Relaxed surfaces of BeSiS3 (P42/mnm)

Miller indices refer to the conventional cell with roughly a = 5.0 Å, c = 14.9 Å. A slab's termination, or an adsorbate's site, needn't be the most stable one. Unless it was free, the lattice is the bulk crystal's, which may come from another functional.

A (101) slab (12 Be, 36 S and 12 Si atoms), relaxed in r2SCAN+rVV10:
60
Lattice="4.9737 0 0 0 15.8038 0 0 0 27.1548" pbc="T T F"
S 3.807 2.693 6.83
S 3.654 10.595 6.83
S 1.447 5.183 7.655
S 1.04 13.085 7.655
Be 4.734 1.453 8.085
Be 2.726 9.355 8.085
Si 2.607 3.512 8.313
Si 4.854 11.414 8.313
S 3.773 7.63 8.46
S 3.687 15.532 8.46
S 1.316 2.008 9.25
Si 2.51 6.086 9.261
S 1.171 9.91 9.25
Si 4.95 13.987 9.261
S 3.668 4.449 9.931
S 3.793 12.351 9.931
Be 2.472 0.438 10.055
Be 0.015 8.34 10.055
S 1.247 6.813 10.829
S 1.24 14.715 10.829
S 3.744 1.169 11.588
S 3.717 9.071 11.588
Be 2.489 7.542 12.394
Be 4.971 15.444 12.394
S 1.341 3.573 12.474
S 1.146 11.475 12.474
Si 2.485 1.911 13.149
Si 0.002 9.813 13.149
S 3.744 6.031 13.197
S 3.716 13.933 13.197
S 1.229 0.381 13.958
Si 2.488 4.501 14.006
S 1.258 8.283 13.958
Si 4.972 12.403 14.006
S 3.632 2.839 14.681
S 3.828 10.741 14.681
Be 0.003 6.772 14.76
Be 2.484 14.674 14.76
S 1.23 5.243 15.567
S 1.257 13.145 15.567
S 3.734 7.501 16.326
S 3.727 15.403 16.326
Be 2.502 5.974 17.1
Be 4.958 13.876 17.1
S 1.306 1.963 17.223
S 1.181 9.865 17.223
Si 2.463 0.327 17.894
S 3.658 4.404 17.904
Si 0.024 8.228 17.894
S 3.803 12.306 17.904
S 1.287 6.684 18.694
S 1.2 14.586 18.694
Si 2.367 2.9 18.842
Si 0.12 10.802 18.842
Be 0.24 4.959 19.069
Be 2.247 12.861 19.069
S 3.527 1.229 19.5
S 3.933 9.131 19.5
S 1.167 3.719 20.324
S 1.32 11.621 20.324

A (100) slab (12 Be, 36 S and 12 Si atoms), relaxed in r2SCAN+rVV10:
60
Lattice="4.9737 0 0 0 15.0008 0 0 0 28.6644" pbc="T T F"
S 3.803 4.847 6.849
S 1.485 7.5 6.82
S 3.803 10.154 6.849
Si 2.618 6.126 7.988
Si 2.618 8.875 7.988
Be 4.741 4.093 8.427
Be 4.741 10.908 8.427
S 3.679 7.5 9.233
S 3.689 2.563 9.332
S 3.689 12.438 9.332
S 1.069 0 9.368
S 1.32 4.982 9.356
S 1.32 10.018 9.356
Si 4.95 1.372 10.585
Be 2.466 3.756 10.612
Be 2.466 11.245 10.612
Si 4.95 13.629 10.585
S 3.799 0 11.735
S 1.24 2.546 11.845
S 3.743 4.93 11.84
S 3.743 10.071 11.84
S 1.24 12.455 11.845
S 1.346 7.5 11.915
Be 4.967 3.743 13.093
Si 2.486 6.136 13.08
Si 2.486 8.865 13.08
Be 4.967 11.258 13.093
S 3.635 7.5 14.241
S 3.716 2.558 14.329
S 1.229 4.942 14.335
S 1.229 10.058 14.335
S 3.716 12.443 14.329
S 1.149 0 14.424
Si 4.973 1.365 15.585
Be 2.48 3.758 15.571
Be 2.48 11.243 15.571
Si 4.973 13.636 15.585
S 3.833 0 16.75
S 1.256 2.571 16.824
S 3.727 4.954 16.82
S 3.727 10.047 16.82
S 1.256 12.43 16.824
S 1.312 7.5 16.929
Be 4.953 3.744 18.053
Si 2.463 6.128 18.079
Si 2.463 8.873 18.079
Be 4.953 11.256 18.053
S 3.807 2.518 19.309
S 1.202 4.938 19.332
S 3.556 7.5 19.296
S 1.202 10.063 19.332
S 3.807 12.483 19.309
S 1.193 0 19.431
Be 2.255 3.407 20.238
Be 2.255 11.593 20.238
Si 0.131 1.375 20.676
Si 0.131 13.626 20.676
S 3.972 0 21.844
S 1.316 2.653 21.816
S 1.316 12.347 21.816

A (201) slab (20 Be, 60 S and 20 Si atoms), relaxed in r2SCAN+rVV10 with the first 48 atoms held:
100
Lattice="4.9737 0 0 0 30.411 0 0 0 28.0733" pbc="T T F"
Si 0 30.132 11.193
S 1.232 8.498 11.4
S 3.742 23.707 11.377
Be 2.487 2.073 11.583
Be 0 17.278 11.583
S 3.719 10.853 11.767
S 1.255 26.055 11.79
Si 2.487 19.63 11.973
S 3.82 28.595 12.108
S 1.154 13.361 12.285
Si 2.487 22.326 12.42
S 1.255 0.692 12.627
S 3.719 15.901 12.604
Be 2.487 9.472 12.81
Be 0 24.678 12.81
S 3.742 3.047 12.993
S 1.232 18.249 13.016
Si 0 11.824 13.2
S 3.64 20.789 13.335
S 1.333 5.554 13.512
Si 0 14.52 13.647
S 3.742 8.095 13.83
S 1.232 23.297 13.853
Be 0 1.666 14.037
Be 2.487 16.872 14.037
S 1.255 10.443 14.243
S 3.719 25.652 14.22
Si 2.487 4.018 14.427
S 3.82 12.983 14.561
S 1.154 28.159 14.739
Si 2.487 6.714 14.873
S 3.719 0.289 15.057
S 1.255 15.49 15.08
Be 0 9.065 15.263
Be 2.487 24.271 15.263
S 3.742 17.846 15.447
S 1.232 2.637 15.47
Si 0 26.623 15.653
S 3.64 5.177 15.788
S 1.333 20.353 15.965
Si 0 29.319 16.1
S 1.232 7.684 16.307
S 3.742 22.894 16.284
Be 2.487 1.259 16.49
Be 0 16.465 16.49
S 3.719 10.04 16.673
S 1.255 25.242 16.696
Si 2.487 18.816 16.88
S 3.651 11.59 6.836
S 0.996 14.209 7.24
S 3.652 16.828 7.705
S 3.803 3.794 8.077
Si 4.84 12.654 8.169
Be 2.719 10.579 8.271
S 1.44 6.389 8.513
Si 4.832 15.369 8.613
S 3.763 8.929 8.923
S 1.165 11.309 9.331
S 3.743 26.388 9.297
Si 2.609 4.848 9.413
Be 2.707 17.307 9.38
Be 4.74 2.767 9.502
S 3.779 13.814 9.623
S 1.085 28.988 9.76
Si 2.5 7.539 9.963
S 3.707 1.103 10.141
S 1.154 16.285 10.149
Be 0.017 9.889 10.371
S 3.75 18.677 10.533
S 1.322 3.49 10.564
Be 2.768 25.359 10.683
Si 4.917 27.43 10.667
S 3.662 6.019 10.871
S 1.388 21.186 11
S 3.875 27.763 17.074
S 1.175 12.519 17.202
Si 2.43 21.518 17.406
Be 0.281 23.589 17.391
S 3.809 15.048 17.509
S 1.263 30.272 17.54
Be 2.504 8.649 17.703
S 3.641 2.253 17.924
S 1.22 17.435 17.932
Si 0.013 10.998 18.111
S 3.572 19.961 18.313
S 1.292 4.724 18.45
Be 2.253 15.77 18.572
Be 0.22 1.231 18.694
S 3.651 7.228 18.742
Si 0.123 13.69 18.66
S 1.256 22.561 18.776
S 1.276 9.609 19.15
Si 2.345 3.169 19.46
S 3.927 12.149 19.56
Be 0.232 7.958 19.803
Si 2.353 5.883 19.904
S 1.316 14.743 19.997
S 1.165 1.71 20.369
S 3.483 4.329 20.834
S 1.164 6.948 21.238
